Relaxed structures from a DFT study of the aqueous equilibrium [NbO(OH)3(H2O)2] ⇌ [NbO(OH)4(H2O)]⁻ + H⁺

They can include metastable forms and fragments. Learned potentials proposed many of the starting structures.

A dissolved species (7 H, 1 Nb and 6 O atoms, singlet), relaxed in B3LYP-D4 in a continuum of water:
14
pbc="F F F"
Nb 0.901 0.197 -0.025
O 1.635 0.046 -1.828
O 2.372 0.569 0.823
O 0.077 1.981 -0.181
O 0.641 -1.729 0.358
O -1.218 -0.412 -1.098
O -0.421 0.247 1.863
H 1.026 -0.181 -2.549
H -0.873 2.13 -0.295
H 1.365 -2.167 0.831
H -1.59 -1.268 -0.832
H -1.964 0.208 -1.105
H -1.077 0.958 1.948
H -0.875 -0.581 2.091

A dissolved species (5 H, 1 Nb and 5 O atoms, singlet), relaxed in B3LYP-D4 in a continuum of water:
11
pbc="F F F"
Nb -0.151 0.68 -0.356
O -0.621 2.094 -1.24
O 0.442 -0.54 -1.737
O -1.779 0.149 0.547
O 1.237 1.436 0.772
O 0.573 -1.316 0.942
H -2.582 0.685 0.452
H 0.437 -0.259 -2.666
H 0.881 -2.056 0.395
H 1.681 0.818 1.376
H -0.116 -1.691 1.514

A dissolved species (3 H, 1 Nb and 4 O atoms, singlet), relaxed in B3LYP-D4 in a continuum of water:
8
pbc="F F F"
Nb 0.023 0.049 -0.01
O -1.701 0.256 0.811
O 0.744 1.598 -0.257
O 1.14 -1.015 1.134
O -0.186 -0.847 -1.695
H -2.081 1.117 1.05
H 1.978 -0.699 1.51
H 0.084 -0.46 -2.544

A dissolved species (5 H, 1 Nb and 5 O atoms, singlet), relaxed in B3LYP-D4 in a continuum of water:
11
pbc="F F F"
Nb 0.073 -0.56 0.137
O 0.875 -2.266 0.557
O -1.556 -0.721 0.709
O 0.33 -0.631 -1.789
O 1.23 0.539 1.247
O -0.711 1.587 -0.542
H 0.402 -2.975 1.021
H -0.388 -0.458 -2.419
H 0.882 1.208 1.858
H -0.038 2.158 -0.95
H -1.099 2.119 0.172

A dissolved species with 12 outer waters (31 H, 1 Nb and 18 O atoms, singlet), relaxed in B3LYP-D4 in a continuum of water:
50
pbc="F F F"
Nb 0.993 -0.926 -1.243
O 1.35 -1.624 -3.009
O 2.489 -0.067 -0.896
O -0.126 0.611 -1.81
O 1.281 -2.655 -0.304
O -1.255 -1.979 -1.514
O 0.028 -0.47 0.688
H 0.653 -2.1 -3.517
H -1.105 0.584 -1.742
H 1.787 -2.636 0.546
H -1.396 -2.687 -0.845
H -1.958 -1.304 -1.37
H -0.2 0.455 0.985
H -0.084 -1.095 1.446
O 3.294 0.07 1.825
H 3.012 0.097 0.886
H 2.64 0.623 2.313
O -0.318 -2.314 2.653
H -0.699 -3.001 2.058
H -0.971 -2.16 3.351
O -0.512 2.015 1.453
H -1.481 2.114 1.321
H -0.111 2.491 0.68
O -2.864 0.258 -1.354
H -3.031 0.963 -0.679
H -3.503 0.414 -2.065
O 0.474 3.047 -0.866
H 1.457 3.077 -0.819
H 0.277 2.167 -1.288
O -1.968 4.315 -1.025
H -1.031 4.011 -0.988
H -1.967 5.191 -0.611
O -0.872 -2.927 -4.068
H -1.357 -2.402 -4.722
H -1.213 -2.628 -3.193
O -0.941 -3.859 0.477
H -0.033 -3.57 0.171
H -0.979 -4.82 0.36
O 2.471 -2.534 2.204
H 2.793 -1.6 2.146
H 1.573 -2.463 2.584
O 1.484 1.583 3.31
H 0.695 1.759 2.747
H 1.153 1.039 4.04
O -3.079 2.308 0.444
H -3.918 2.548 0.864
H -2.79 3.105 -0.074
O 3.215 2.604 -0.794
H 3.026 1.637 -0.837
H 3.615 2.736 0.079

A dissolved species with 12 outer waters (31 H, 1 Nb and 18 O atoms, singlet), relaxed in B3LYP-D4 in a continuum of water:
50
pbc="F F F"
Nb 1.224 -1.373 -0.182
O 1.741 -1.659 -2.012
O 2.722 -0.729 0.472
O 0.185 0.305 -0.441
O 1.36 -3.247 0.477
O -0.934 -2.287 -0.829
O 0.121 -1.241 1.801
H 1.097 -2.031 -2.662
H -0.8 0.268 -0.454
H 2.151 -3.392 1.039
H -1.18 -3.078 -0.29
H -1.652 -1.617 -0.716
H -0.688 -0.68 1.966
H -0.043 -2.1 2.221
O 0.805 1.924 -2.586
H 0.61 1.289 -1.856
H 1.189 2.702 -2.119
O 1.844 3.982 -0.989
H 1.543 3.502 -0.176
H 1.324 4.8 -1.007
O -2.549 -0.167 -0.386
H -2.987 0.566 -0.888
H -2.59 0.051 0.571
O 0.971 2.421 1.086
H 0.674 1.647 0.542
H 1.728 2.071 1.614
O -1.183 2.755 2.691
H -1.748 3.432 2.29
H -0.378 2.708 2.109
O -0.978 -4.524 0.743
H -1.347 -4.398 1.63
H -0.047 -4.181 0.794
O -1.639 2.603 -3.556
H -1.622 3.556 -3.731
H -0.734 2.387 -3.202
O 3.807 -2.933 1.948
H 3.628 -2.056 1.551
H 3.651 -2.81 2.897
O 3.103 1.21 2.364
H 3.034 0.448 1.741
H 2.858 0.848 3.23
O -3.639 1.841 -1.868
H -2.913 2.163 -2.463
H -3.879 2.608 -1.326
O -0.358 -2.683 -3.498
H -0.272 -3.621 -3.725
H -0.747 -2.671 -2.594
O -2.059 0.248 2.277
H -2.603 -0.05 3.023
H -1.8 1.19 2.478

A dissolved species with 12 outer waters (31 H, 1 Nb and 18 O atoms, singlet), relaxed in B3LYP-D4 in a continuum of water:
50
pbc="F F F"
Nb 0.694 -0.084 -0.798
O 1.478 -0.027 -2.571
O 2.089 0.288 0.207
O -0.125 1.695 -0.904
O 0.663 -2.091 -0.649
O -1.365 -0.633 -1.948
O -0.697 -0.306 0.927
H 0.904 0.159 -3.342
H -0.87 1.979 -1.484
H 1.478 -2.522 -0.284
H -1.501 -1.598 -2.101
H -2.186 -0.252 -1.55
H -1.378 0.38 1.157
H -1.071 -1.202 1.111
O -2.137 2.552 -2.626
H -1.799 2.015 -3.371
H -2.782 1.97 -2.17
O -3.442 0.782 -0.899
H -4.36 0.491 -0.8
H -3.168 1.134 -0.023
O 0.867 3.94 0.18
H 0.438 4.683 -0.27
H 0.525 3.126 -0.279
O 1.429 0.829 2.88
H 0.697 0.201 2.983
H 1.698 0.701 1.94
O 4.194 -1.13 1.286
H 3.509 -0.553 0.876
H 4.086 -0.971 2.251
O 2.875 -3.339 0.386
H 3.403 -2.602 0.792
H 2.604 -3.897 1.13
O -2.419 1.65 1.567
H -1.698 2.249 1.915
H -2.98 1.446 2.331
O -0.324 3.067 2.509
H 0.085 3.495 1.718
H 0.298 2.338 2.722
O 3.661 -0.449 3.954
H 3.361 -1.19 4.503
H 2.835 0.018 3.685
O -1.25 -2.943 1.096
H -2.047 -3.211 0.614
H -0.554 -2.838 0.401
O -0.775 0.649 -4.278
H -1.065 0.221 -5.098
H -1.106 0.076 -3.545
O -0.99 -3.293 -2.41
H -1.503 -3.973 -1.949
H -0.277 -3.03 -1.773

A dissolved species with 12 outer waters (31 H, 1 Nb and 18 O atoms, singlet), relaxed in B3LYP-D4 in a continuum of water:
50
pbc="F F F"
Nb 1.697 -0.229 -0.504
O 2.564 -0.657 -2.22
O 3.161 0.102 0.41
O 1.108 1.591 -0.968
O 1.339 -2.125 0.008
O -0.337 -0.705 -1.63
O 0.391 0.089 1.283
H 1.999 -0.889 -2.973
H 0.177 1.79 -1.212
H 2.081 -2.531 0.493
H -0.839 -1.483 -1.296
H -0.959 0.065 -1.655
H 0.198 1.005 1.611
H -0.454 -0.418 1.396
O -1.211 -2.91 -0.27
H -1.434 -3.823 -0.566
H -0.238 -2.874 -0.093
O -2.623 1.582 1.095
H -1.861 2.01 1.545
H -2.526 0.621 1.275
O -1.866 -5.466 -1.097
H -1.879 -5.55 -2.063
H -2.759 -5.73 -0.819
O -4.716 2.943 -0.095
H -4.028 2.43 0.39
H -5.551 2.486 0.09
O 1.771 3.604 0.767
H 1.584 2.93 0.066
H 2.565 3.24 1.224
O -0.256 2.564 2.192
H 0.474 3.072 1.739
H -0.124 2.69 3.144
O 3.955 2.268 1.898
H 3.728 1.439 1.412
H 3.831 2.05 2.834
O 4.497 -2.659 -1.749
H 4.452 -2.706 -0.772
H 3.84 -1.965 -1.975
O -3.781 2.867 -2.684
H -4.321 2.267 -3.22
H -4.224 2.893 -1.8
O -1.619 1.643 -1.47
H -2.31 2.055 -2.039
H -2.007 1.643 -0.561
O -2.025 -1.122 1.549
H -1.88 -1.874 0.917
H -2.2 -1.526 2.412
O 4.06 -2.494 1.074
H 3.942 -1.521 1.056
H 4.614 -2.682 1.847

A dissolved species with 12 outer waters (27 H, 1 Nb and 16 O atoms, singlet), relaxed in B3LYP-D4 in a continuum of water:
44
pbc="F F F"
Nb 0.595 -0.976 -0.053
O -1.233 -0.439 -0.182
O 1.572 0.482 -0.124
O 0.891 -1.83 1.604
O 1.051 -2.105 -1.527
H -1.534 0.52 -0.137
H 1.221 -1.307 2.409
H 1.298 -1.63 -2.381
O -1.945 2.099 0.044
H -2.184 2.508 -0.802
H -1.069 2.498 0.287
O 1.583 4.27 -1.435
H 2.385 4.797 -1.296
H 1.895 3.44 -1.867
O 1.714 -0.431 3.657
H 1.573 0.536 3.512
H 1.16 -0.664 4.438
O -1.28 -3.128 -2.812
H -0.5 -2.923 -2.257
H -1.994 -3.393 -2.184
O -3.077 -2.112 0.978
H -2.662 -2.493 1.767
H -2.402 -1.492 0.609
O -3.279 -3.914 -1.07
H -3.256 -3.284 -0.306
H -4.16 -3.805 -1.46
O 1.326 2.305 3.344
H 1.104 2.622 2.436
H 2.135 2.782 3.585
O 1.424 -0.651 -3.738
H 1.732 0.215 -3.391
H 0.452 -0.541 -3.875
O -1.353 -0.625 -3.908
H -1.439 -1.525 -3.501
H -1.686 -0.015 -3.232
O 0.579 2.878 0.741
H 0.953 2.015 0.446
H 0.939 3.518 0.081
O 0.144 -1.207 5.812
H 0.387 -0.785 6.651
H -0.787 -0.966 5.681
O 2.317 1.745 -2.436
H 3.283 1.722 -2.523
H 2.126 1.288 -1.581

A dissolved species with 12 outer waters (27 H, 1 Nb and 16 O atoms, singlet), relaxed in B3LYP-D4 in a continuum of water:
44
pbc="F F F"
Nb -0.647 -1.648 0.326
O -2.139 -1.424 1.496
O -0.261 0.035 -0.054
O 1.037 -2.218 1.105
O -1.046 -2.343 -1.407
H -2.493 -0.503 1.696
H 1.778 -1.562 1.192
H -0.976 -1.753 -2.216
O -0.838 -0.709 -3.512
H 0.136 -0.662 -3.67
H -1.067 0.153 -3.1
O 2.177 0.589 -1.316
H 2.756 0.225 -0.618
H 1.278 0.391 -0.97
O -1.094 2.505 3.214
H -0.274 2.311 2.695
H -1.242 3.457 3.106
O -3.7 2.116 -0.454
H -2.909 2.004 -1.033
H -3.841 3.074 -0.402
O -1.197 -3.946 0.895
H -1.699 -4.018 1.723
H -0.385 -4.496 1.028
O 1.916 -0.639 -3.756
H 2.253 -0.043 -4.442
H 2.121 -0.191 -2.899
O -3.081 0.997 2.002
H -2.385 1.561 2.418
H -3.294 1.432 1.141
O 1.06 1.712 1.708
H 1.424 2.388 1.09
H 0.523 1.133 1.118
O 1.345 -4.916 1.175
H 1.58 -5.24 2.058
H 1.448 -3.934 1.22
O 2.957 -0.294 1.283
H 2.423 0.468 1.608
H 3.693 -0.396 1.906
O -1.427 1.584 -1.943
H -0.956 1.106 -1.217
H -0.883 2.363 -2.135
O 2.176 3.217 -0.361
H 2.209 2.357 -0.842
H 1.541 3.757 -0.857

A dissolved species with 12 outer waters (27 H, 1 Nb and 16 O atoms, singlet), relaxed in B3LYP-D4 in a continuum of water:
44
pbc="F F F"
Nb -1.428 -1.625 1.504
O -3.004 -1.156 2.453
O -0.752 -0.152 0.811
O -0.163 -2.413 2.671
O -1.845 -2.866 0.123
H -3.651 -1.871 2.738
H 0.781 -2.088 2.781
H -1.763 -2.676 -0.864
O 2.102 0.321 -2.175
H 2.286 1.291 -2.227
H 2.21 0.121 -1.219
O -3.82 -4.653 0.915
H -3.125 -4.054 0.554
H -4.479 -4.73 0.208
O 2.039 2.857 0.691
H 1.046 2.878 0.776
H 2.38 3.448 1.378
O -1.238 2.902 -1.945
H -1.077 1.935 -2.072
H -2.174 3.033 -2.157
O -4.64 -3.171 3.07
H -4.436 -3.75 2.291
H -5.578 -2.944 2.982
O 2.53 3.046 -2.054
H 2.417 3.089 -1.078
H 3.475 3.26 -2.218
O 2.346 -1.535 2.834
H 2.352 -0.887 2.083
H 2.506 -1.006 3.63
O -0.654 2.663 0.769
H -0.741 1.689 0.855
H -0.917 2.841 -0.165
O 2.049 0.081 0.654
H 1.071 -0.021 0.681
H 2.184 1.05 0.773
O -0.619 0.215 -1.981
H -0.696 0.104 -1.008
H 0.362 0.239 -2.138
O -1.643 -2.27 -2.443
H -0.989 -2.822 -2.899
H -1.235 -1.366 -2.393
O 5.204 3.633 -2.644
H 5.806 2.93 -2.355
H 5.525 4.427 -2.188

A dissolved species with 12 outer waters (27 H, 1 Nb and 16 O atoms, singlet), relaxed in B3LYP-D4 in a continuum of water:
44
pbc="F F F"
Nb 0.652 -1.597 -0.351
O -0.858 -1.148 0.723
O 1.314 -0.068 -0.915
O 1.951 -2.46 0.759
O 0.06 -2.588 -1.853
H -1.125 -0.19 0.851
H 2.38 -1.828 1.416
H -0.459 -2.046 -2.527
O -3.139 -2.592 0.084
H -2.345 -2.078 0.361
H -3.797 -2.437 0.779
O -1.407 -0.942 -3.369
H -2.317 -1.188 -3.066
H -1.241 -0.065 -2.963
O -1.383 1.451 0.836
H -1.332 1.585 -0.145
H -2.251 1.778 1.115
O 2.023 3.845 -0.368
H 2.497 4.57 0.066
H 1.83 3.177 0.334
O -3.853 -1.749 -2.422
H -4.489 -1.022 -2.336
H -3.65 -2.026 -1.493
O -0.834 1.477 -1.849
H -0.571 2.4 -2.083
H 0.005 1.031 -1.604
O 2.723 -0.621 2.55
H 2.294 0.192 2.211
H 2.136 -0.934 3.281
O 0.031 4.064 -2.26
H -0.635 4.714 -1.988
H 0.718 4.088 -1.552
O 1.061 -1.747 4.454
H 0.24 -1.244 4.568
H 0.805 -2.536 3.915
O 0.607 -3.903 2.785
H 1.047 -3.499 2.005
H -0.32 -4.006 2.519
O 1.447 1.688 1.253
H 0.48 1.736 1.392
H 1.512 1.109 0.462
O 2.987 1.85 -2.172
H 2.77 2.624 -1.613
H 2.437 1.136 -1.792

A dissolved species (4 H, 1 Nb and 5 O atoms, charge -1, singlet), relaxed in B3LYP-D4 in a continuum of water:
10
pbc="F F F"
Nb 0.447 -0.006 -0.121
O 0.109 1.95 -0.129
O 0.208 0.139 1.874
O 0.11 -1.954 0.07
O 2.14 -0.029 -0.58
O -0.773 -0.131 -1.72
H -0.766 2.31 0.079
H 0.247 -0.701 2.354
H -0.761 -2.29 0.331
H -0.961 0.712 -2.158

A dissolved species (6 H, 1 Nb and 6 O atoms, charge -1, singlet), relaxed in B3LYP-D4 in a continuum of water:
13
pbc="F F F"
Nb 0.495 -0.751 -0.25
O 0.178 -0.679 1.722
O -1.421 -1.401 -0.464
O 1.934 0.666 0
O 1.423 -2.241 -0.333
O 0.437 -0.225 -2.16
O -0.871 1.437 -0.124
H -0.32 0.063 2.094
H 2.24 0.807 0.907
H -1.754 1.317 0.26
H -0.027 0.584 -2.421
H -0.449 2.117 0.424
H -1.866 -1.694 0.344

A dissolved species (2 H, 1 Nb and 4 O atoms, charge -1, singlet), relaxed in B3LYP-D4 in a continuum of water:
7
pbc="F F F"
Nb 0.193 0.16 -0.387
O 0.825 0.818 1.357
O -0.338 -1.733 -0.288
O 1.549 0.285 -1.539
O -1.164 1.153 -0.965
H 0.203 1.273 1.946
H -1.268 -1.956 -0.125

A dissolved species (4 H, 1 Nb and 5 O atoms, charge -1, singlet), relaxed in B3LYP-D4 in a continuum of water:
10
pbc="F F F"
Nb -0.137 -0.2 0.405
O -0.859 1.675 0.541
O 1.533 0.871 -0.025
O 0.688 -1.643 -0.681
O 0.029 -0.811 2.039
O -1.975 -0.717 -0.109
H -0.194 2.379 0.55
H 2.312 0.321 -0.199
H 0.983 -1.473 -1.588
H -2.379 -0.402 -0.931

A dissolved species (4 H, 1 Nb and 5 O atoms, charge -1, singlet), relaxed in B3LYP-D4 in a continuum of water:
10
pbc="F F F"
Nb 0.324 -0.101 -0.14
O 0.296 1.662 0.84
O -0.441 -0.764 1.599
O -0.576 -1.572 -1.097
O -0.077 1.08 -1.709
O 2.005 -0.598 -0.205
H 0.445 1.61 1.796
H -0.482 -1.729 1.683
H -1.541 -1.622 -1.17
H 0.047 2.034 -1.595

A dissolved species (2 H, 1 Nb and 4 O atoms, charge -1, singlet), relaxed in B3LYP-D4 in a continuum of water:
7
pbc="F F F"
Nb 0.101 0.268 -0.3
O 0.058 -0.086 -2.045
O -1.698 0.115 0.484
O 1.355 -1.005 0.524
O 0.65 1.944 -0.053
H 1.875 -0.739 1.298
H -2.34 -0.498 0.092

A dissolved species with 12 outer waters (30 H, 1 Nb and 18 O atoms, charge -1, singlet), relaxed in B3LYP-D4 in a continuum of water:
49
pbc="F F F"
Nb -0.332 -0.554 0.493
O -0.262 -0.465 2.537
O -2.197 -1.311 0.663
O 1.16 0.843 0.472
O 0.61 -2.029 0.355
O -0.685 -0.104 -1.4
O -1.635 1.487 0.949
H -0.559 0.366 2.937
H 1.916 0.682 1.078
H -2.453 1.57 0.404
H -0.965 0.801 -1.689
H -1.107 2.281 0.72
H -2.407 -1.774 1.496
O 2.578 -2.517 -1.508
H 2.225 -1.904 -2.194
H 1.9 -2.45 -0.796
O 3.417 0.116 1.983
H 2.991 -0.475 2.657
H 3.93 0.766 2.486
O -4.132 -0.899 -1.136
H -3.646 -1.138 -1.956
H -3.467 -1.103 -0.421
O -2.049 -2.366 3.382
H -2.661 -1.954 4.01
H -1.364 -1.674 3.205
O 1.442 -0.535 -3.156
H 0.637 -0.442 -2.596
H 2.046 0.139 -2.766
O -3.757 1.741 -0.797
H -4.582 2.201 -0.582
H -4 0.79 -0.976
O 0.239 3.261 -0.09
H 0.7 4.007 0.318
H 0.748 2.436 0.147
O -2.241 -1.563 -3.118
H -1.617 -1.069 -2.53
H -2.238 -1.07 -3.952
O 2.956 1.229 -1.617
H 3.633 0.592 -1.294
H 2.254 1.159 -0.926
O -1.441 2.427 -2.195
H -0.883 2.89 -1.536
H -2.321 2.347 -1.769
O 1.969 -1.486 3.62
H 1.995 -1.274 4.565
H 1.105 -1.114 3.29
O 4.511 -0.813 -0.434
H 3.869 -1.477 -0.783
H 4.168 -0.57 0.453

A dissolved species with 12 outer waters (30 H, 1 Nb and 18 O atoms, charge -1, singlet), relaxed in B3LYP-D4 in a continuum of water:
49
pbc="F F F"
Nb 0.141 0.368 -0.433
O 0.1 1.01 1.432
O -1.635 -0.529 -0.24
O 1.506 1.844 -0.79
O 1.198 -1.057 -0.204
O -0.07 0.416 -2.419
O -1.424 2.303 -0.745
H -0.31 1.87 1.665
H 2.072 2.078 -0.024
H -2.23 2.02 -1.249
H -0.038 1.277 -2.863
H -0.953 2.955 -1.316
H -1.805 -0.986 0.617
O -1.899 -2.752 -1.833
H -1.835 -1.973 -1.226
H -0.959 -2.941 -2.045
O -1.418 3.352 1.776
H -0.927 4.188 1.748
H -1.56 3.11 0.829
O -2.325 -0.571 -3.594
H -2.377 -1.438 -3.137
H -1.467 -0.216 -3.249
O -0.216 -0.486 3.684
H -0.06 0.083 2.889
H 0.545 -1.11 3.683
O 0.907 -2.939 -2.26
H 1.315 -3.762 -1.952
H 1.096 -2.284 -1.55
O -3.596 1.395 -2.131
H -3.228 0.663 -2.69
H -3.973 2.028 -2.76
O 3.25 -0.635 1.555
H 4.07 -1.017 1.207
H 2.563 -0.818 0.864
O -1.923 -2.031 2.109
H -1.226 -2.64 1.782
H -1.432 -1.479 2.764
O 0.421 -3.277 1.216
H 0.556 -4.068 0.674
H 0.704 -2.515 0.651
O 1.916 -2.309 3.389
H 1.426 -2.82 2.709
H 2.493 -1.724 2.85
O 0.394 3.809 -2.162
H 0.946 3.148 -1.649
H 0.595 4.673 -1.775
O 3.233 2.152 1.455
H 4.118 2.463 1.214
H 3.321 1.172 1.532

A dissolved species with 12 outer waters (30 H, 1 Nb and 18 O atoms, charge -1, singlet), relaxed in B3LYP-D4 in a continuum of water:
49
pbc="F F F"
Nb 1.077 -0.856 -0.8
O 0.898 -0.503 1.229
O -0.833 -1.508 -0.718
O 2.614 0.476 -0.585
O 1.929 -2.386 -0.767
O 1.017 -0.513 -2.72
O -0.294 1.307 -0.874
H 0.188 -0.971 1.709
H 3.172 0.336 0.201
H -1.045 1.235 -0.256
H 0.465 0.167 -3.153
H 0.278 2.043 -0.54
H -0.987 -2.371 -0.268
O 3.413 -0.466 2.142
H 3.503 -0.052 3.013
H 2.436 -0.5 1.954
O -1.417 -1.599 2.619
H -2.002 -0.969 2.142
H -1.634 -1.515 3.559
O -1.034 1.315 -3.473
H -1.121 2.159 -3.939
H -0.849 1.534 -2.527
O -2.587 -0.929 -2.745
H -1.947 -1.197 -2.038
H -2.166 -0.141 -3.148
O -1.266 -3.737 0.889
H -2.131 -4.154 0.766
H -1.392 -3.097 1.628
O -4.576 -0.003 -1.113
H -3.913 -0.316 -1.784
H -4.862 0.868 -1.429
O 0.755 1.922 2.482
H -0.211 2.109 2.478
H 0.823 1.038 2.037
O 3.874 -3.05 1.133
H 3.837 -2.197 1.616
H 3.201 -2.924 0.428
O -2.473 0.084 0.689
H -1.877 -0.514 0.157
H -3.308 0.119 0.167
O 1.645 2.97 0.08
H 2.141 2.16 -0.193
H 1.384 2.761 1.009
O -2.018 2.246 2.328
H -2.192 1.494 1.713
H -2.262 3.039 1.827
O 3.987 1.533 -2.667
H 3.495 1.143 -1.898
H 4.263 2.408 -2.359

A dissolved species with 12 outer waters (30 H, 1 Nb and 18 O atoms, charge -1, singlet), relaxed in B3LYP-D4 in a continuum of water:
49
pbc="F F F"
Nb 0.448 0.03 0.223
O 0.408 -0.489 2.223
O -1.32 -0.905 0.098
O 1.87 1.312 0.849
O 1.472 -1.316 -0.369
O 0.177 1.044 -1.407
O -0.925 1.828 1.08
H -0.061 -1.333 2.378
H 2.42 1.071 1.614
H -1.733 2.124 0.6
H -0.124 1.982 -1.528
H -1.144 1.748 2.033
H -1.503 -1.656 0.694
O -2.961 2.658 -0.551
H -3.186 1.754 -0.913
H -3.785 3.024 -0.197
O -0.896 1.235 3.78
H -1.662 0.775 4.154
H -0.377 0.53 3.3
O -0.549 3.654 -1.608
H -1.425 3.509 -1.194
H 0.074 3.867 -0.873
O -1.042 -2.949 2.079
H -0.258 -3.407 1.685
H -1.434 -3.57 2.709
O 1.224 -3.799 0.802
H 1.968 -3.881 1.419
H 1.355 -2.92 0.37
O 1.476 3.938 0.282
H 1.638 2.991 0.54
H 1.225 4.38 1.107
O 3.014 -0.502 3.051
H 3.453 -0.91 2.273
H 2.051 -0.567 2.832
O -3.353 0.135 -1.35
H -2.626 -0.291 -0.825
H -3.129 -0.047 -2.294
O 1.156 -2.638 -2.731
H 2.037 -2.85 -3.074
H 1.322 -2.194 -1.861
O 4.029 -1.54 0.608
H 4.23 -2.487 0.619
H 3.134 -1.477 0.193
O 0.037 -0.307 -3.783
H 0.427 -1.176 -3.531
H 0.113 0.225 -2.953
O -2.665 -0.444 -3.984
H -1.671 -0.407 -3.963
H -2.928 0.249 -4.608

A dissolved species with 12 outer waters (28 H, 1 Nb and 17 O atoms, charge -1, singlet), relaxed in B3LYP-D4 in a continuum of water:
46
pbc="F F F"
Nb -0.132 0.707 -0.715
O -0.228 2.644 -1.083
O 1.848 0.989 -0.902
O 0.351 -1.189 -1.303
O -0.411 0.531 1.044
O -1.82 0.402 -1.544
H 0.581 3.198 -1.025
H 2.46 0.229 -0.966
H 1.303 -1.423 -1.277
H -2.4 -0.332 -1.889
O 3.1 -1.508 -0.894
H 3.207 -1.713 0.072
H 3.833 -1.939 -1.356
O 2.178 4.099 2
H 1.86 4.993 2.196
H 1.467 3.495 2.335
O -0.836 -2.574 -3.302
H -0.353 -2.072 -2.592
H -0.604 -3.503 -3.156
O -3.276 -1.697 -2.324
H -2.493 -2.15 -2.717
H -3.351 -2.064 -1.408
O 2.387 3.636 -0.743
H 2.345 3.83 0.222
H 2.397 2.648 -0.793
O 3.159 -1.952 1.779
H 3.633 -1.246 2.244
H 2.205 -1.836 2.034
O -2.949 -0.232 1.793
H -2.897 -0.442 2.737
H -2.036 0.057 1.548
O -3.289 -2.566 0.3
H -3.231 -1.742 0.839
H -2.363 -2.901 0.298
O 0.511 -1.718 2.363
H 0.141 -2.385 1.743
H 0.216 -0.866 1.963
O 0.216 2.409 2.893
H -0.009 1.713 2.224
H 0.478 1.919 3.687
O -2.359 3.91 -2.219
H -2.19 4.857 -2.114
H -1.576 3.469 -1.803
O -0.586 -3.186 0.257
H -0.256 -2.478 -0.361
H -0.233 -4.021 -0.084

A dissolved species with 12 outer waters (28 H, 1 Nb and 17 O atoms, charge -1, singlet), relaxed in B3LYP-D4 in a continuum of water:
46
pbc="F F F"
Nb -0.096 0.748 0.23
O -0.674 2.646 -0.029
O 1.752 1.472 0.435
O 0.937 -0.816 -0.559
O -0.584 0.257 1.86
O -1.609 0.183 -0.85
H -0.031 3.359 0.161
H 2.462 1.153 -0.16
H 0.368 -1.567 -0.842
H -1.661 0.242 -1.84
O 1.496 -0.313 3.555
H 1.171 -0.852 4.291
H 0.69 -0.079 3.032
O 3.391 0.011 -1.408
H 2.523 -0.432 -1.254
H 4.009 -0.466 -0.811
O 0.77 -3.935 2.446
H 0.831 -4.729 1.895
H 1.419 -3.298 2.053
O -3.198 3.283 -0.759
H -2.26 3.114 -0.477
H -3.669 2.471 -0.468
O 2.389 -1.934 1.492
H 2.174 -1.354 2.262
H 1.867 -1.543 0.743
O -2.949 2.968 -3.444
H -3.83 3.042 -3.841
H -3.089 3.113 -2.469
O 4.89 -1.387 0.534
H 5.283 -2.215 0.221
H 4.028 -1.651 0.947
O 1.672 4.156 0.69
H 2.11 4.564 -0.072
H 1.862 3.185 0.606
O -0.85 -2.95 -0.968
H -0.424 -3.82 -0.971
H -1.141 -2.815 -0.031
O -1.474 -2.465 1.688
H -1.196 -1.531 1.801
H -0.719 -2.995 2.035
O -4.109 0.74 0.062
H -4.749 0.294 -0.513
H -3.222 0.437 -0.257
O -1.824 0.484 -3.533
H -2.458 -0.141 -3.915
H -2.277 1.366 -3.567

A dissolved species with 12 outer waters (28 H, 1 Nb and 17 O atoms, charge -1, singlet), relaxed in B3LYP-D4 in a continuum of water:
46
pbc="F F F"
Nb -0.048 -0.882 0.7
O -0.22 1.11 1.159
O 1.828 -0.24 0.236
O 0.186 -2.203 -0.741
O 0.138 -1.803 2.18
O -1.99 -0.8 0.426
H 0.628 1.569 1.326
H 2.491 -0.964 0.143
H 0.395 -1.895 -1.657
H -2.391 -0.338 -0.354
O -0.929 2.29 -1.164
H -0.717 1.939 -0.255
H -0.988 3.253 -1.07
O -5.176 1.398 0.142
H -4.725 1.031 0.947
H -5.247 2.35 0.306
O -3.784 0.266 2.214
H -3.233 1.007 2.557
H -3.151 -0.219 1.63
O -3.132 0.669 -1.608
H -3.879 1.006 -1.061
H -2.428 1.352 -1.534
O 0.627 -4.823 -0.271
H 1.182 -5.169 -0.986
H 0.45 -3.876 -0.516
O 2.874 3.455 -1.098
H 3.798 3.46 -1.392
H 2.465 2.678 -1.549
O 1.503 1.224 -2.033
H 1.685 0.696 -1.209
H 0.631 1.642 -1.849
O 3.675 -2.328 0.218
H 3.16 -2.915 0.827
H 3.697 -2.806 -0.624
O 0.729 -1.146 -3.242
H 1.045 -0.264 -2.928
H 1.49 -1.54 -3.694
O 2.082 -3.838 1.893
H 1.618 -4.335 1.18
H 1.437 -3.133 2.122
O -1.946 2.234 2.89
H -1.297 1.84 2.244
H -2.179 3.097 2.516
O 2.518 2.096 1.383
H 2.683 2.667 0.603
H 2.444 1.189 0.991

A dissolved species with 12 outer waters (28 H, 1 Nb and 17 O atoms, charge -1, singlet), relaxed in B3LYP-D4 in a continuum of water:
46
pbc="F F F"
Nb -0.364 1.211 0.038
O -1.02 3.061 0.395
O 1.417 2.104 0.322
O 0.5 -0.012 -1.23
O -0.596 0.2 1.487
O -2.053 1.123 -1.001
H -0.372 3.68 0.761
H 2.121 1.467 0.572
H 0.941 0.323 -2.054
H -2.276 0.253 -1.423
O -0.042 -2.519 1.337
H -0.293 -1.573 1.443
H 0.808 -2.462 0.848
O 2.994 2.872 -1.766
H 3.821 2.515 -1.37
H 2.334 2.715 -1.044
O 3.372 0.172 1.237
H 3.064 -0.6 0.708
H 2.821 0.148 2.055
O 1.839 1.013 -3.383
H 2.508 0.397 -3.717
H 2.347 1.692 -2.864
O 1.518 0.134 3.297
H 1.467 -0.725 3.743
H 0.734 0.153 2.699
O -2.866 -1.273 -2.062
H -3.784 -1.224 -1.71
H -2.442 -2.007 -1.556
O -2.982 -0.173 2.77
H -2.093 -0.078 2.348
H -3.149 -1.127 2.784
O -4.281 1.076 0.624
H -3.487 1.196 0.047
H -3.915 0.637 1.425
O -5.391 -0.883 -0.925
H -5.058 -0.187 -0.299
H -5.663 -1.621 -0.359
O -1.751 -3.36 -0.625
H -1.122 -3.072 0.086
H -1.232 -3.946 -1.196
O 5.083 1.766 -0.253
H 5.701 1.152 -0.678
H 4.518 1.2 0.323
O 2.177 -1.843 -0.226
H 1.566 -1.204 -0.685
H 2.586 -2.376 -0.924
